Relaxed structures from a DFT study of the reaction C5H9O2* + H* → tBuCOOH at a full inhibitor layer of pivalic acid (bound by tBuCOOH + OH* → C5H9O2* + H2O; 3.6 per nm²) on amorphous Al2O3 with 7.2 OH per nm²

They can include metastable forms and reference structures, such as a clean host or a free molecule. Learned potentials proposed many of the starting structures, and made any amorphous part.

A slab (Al36C15H36O63), relaxed in r2SCAN+rVV10 with the first 52 atoms held:
150
Lattice="10.3634 0 0 -0.0736 10.699 0 0 0 30" pbc="T T F"
H 0.559 4.656 6
H 9.607 0.713 6.199
H 5.632 10.403 6.731
O 0.467 5.129 6.829
O 9.748 10.666 6.761
H 9.216 6.821 7.071
O 5.081 10.394 7.52
H 5.85 3.325 7.611
H 1.074 0.032 7.696
O 8.667 6.339 7.703
O 9.895 2.857 7.856
O 7.309 9.059 7.923
O 7.394 1.112 8.008
O 5.21 2.731 8.013
O 2.407 3.369 8.13
Al 9.449 4.684 8.081
Al 1.776 5.05 8.104
O 2.843 6.349 8.106
Al 8.641 10.293 8.097
O 1.708 0.529 8.281
Al 1.059 2.227 8.485
Al 5.694 1.061 8.626
O 7.882 4.029 8.639
O 9.609 8.793 8.656
Al 8.473 2.212 8.85
Al 5.698 9.097 8.78
Al 8.071 7.672 8.858
O 3.776 9.044 9.201
Al 3.864 3.176 9.336
O 0.419 4.942 9.326
O 9.387 0.712 9.424
Al 3.141 7.388 9.432
O 4.031 1.361 9.509
O 6.329 7.542 9.528
Al 2.936 10.63 9.5
O 5.972 10.427 9.972
Al 6.879 4.149 10.114
O 0.801 2.328 10.245
O 5.134 4.168 10.174
Al 10.305 8.272 10.16
O 1.593 7.613 10.329
O 9.011 7.104 10.36
O 7.605 2.534 10.503
O 2.728 4.054 10.619
Al 0.226 0.58 10.739
O 4.096 6.629 10.674
Al 0.954 4.024 10.781
O 1.936 10.629 10.955
O 7.274 5.504 11.122
Al 5.875 6.843 11.183
O 9.971 9.604 11.252
Al 4.009 4.947 11.604
Al 8.871 5.948 11.718
Al 5.962 10.145 11.684
O 10.087 4.608 11.964
Al 1.979 7.253 12.033
Al 8.121 1.784 12.086
O 6.368 8.394 12.181
O 9.866 1.334 12.27
O 7.275 0.331 12.424
O 2.492 5.656 12.577
O 5.221 5.962 12.621
Al 2.562 10.42 12.648
O 4.459 10.536 12.618
O 0.308 7.484 12.7
O 4.491 3.56 12.801
O 2.77 8.543 12.906
Al 10.067 9.195 12.891
O 2.325 1.428 13.241
O 7.583 3.054 13.174
O 8.664 5.986 13.557
O 0.894 10.206 13.587
Al 3.516 2.508 13.797
Al 5.994 3.246 13.784
Al 9.768 4.434 13.811
Al 7.092 8.474 13.824
Al 0.47 1.225 13.885
O 8.853 8.615 14.009
O 0.273 2.968 14.347
Al 2.317 5.389 14.303
Al 5.169 6.137 14.316
Al 5.064 0.002 14.358
Al 10.039 7.116 14.447
O 5.037 1.804 14.508
O 0.631 5.601 14.575
H 1.587 3.354 14.745
Al 2.864 8.355 14.679
O 6.562 9.911 14.738
O 2.597 3.709 14.787
O 6.551 7.108 14.807
O 6.002 4.659 14.896
O 3.514 6.619 14.89
O 9.126 1.073 14.971
O 3.775 9.721 15.137
Al 7.571 5.57 15.191
O 8.738 4.227 15.314
O 1.141 8.118 15.293
Al 7.963 10.586 15.626
O 1.392 1.004 15.74
H 0.779 8.941 15.666
Al 9.328 2.649 15.783
O 9.108 6.821 16.045
H 3.836 0.895 16.624
O 8.967 9.632 16.668
C 1.24 1.624 16.814
O 6.965 0.691 16.887
O 0.307 2.482 17.014
H 3.738 2.623 17.035
H 8.56 8.888 17.107
O 7.615 5.745 17.156
C 8.741 6.293 17.165
H 1.103 6.552 17.189
O 8.144 2.522 17.263
C 3.617 1.606 17.416
H 0.669 4.856 17.489
H 2.23 9.942 17.522
C 7.425 1.575 17.672
C 0.691 5.858 17.92
C 2.209 1.366 17.956
H 4.337 1.456 18.216
H 10.183 8.412 18.287
C 9.653 6.294 18.373
C 1.989 10.593 18.364
H 0.973 10.378 18.702
H 1.345 5.841 18.795
H 2.05 3.327 18.876
H 5.47 0.088 18.99
H 9.022 4.316 18.969
C 9.732 7.702 18.978
C 7.18 1.445 19.169
C 1.944 2.277 19.15
H 6.943 9.986 19.207
H 2.68 10.37 19.182
H 5.418 2.728 19.344
H 8.745 8.071 19.272
H 9.153 0.542 19.383
H 6.951 3.597 19.36
C 9.109 5.311 19.405
C 6.428 0.158 19.5
H 0.943 2.132 19.554
H 9.133 2.291 19.644
C 6.45 2.689 19.691
C 8.578 1.369 19.807
H 8.126 5.616 19.765
H 2.669 2.054 19.937
H -0.013 7.653 19.877
H 9.794 5.266 20.254
H 6.255 0.11 20.577
H 6.442 2.67 20.783
H 8.472 1.202 20.881
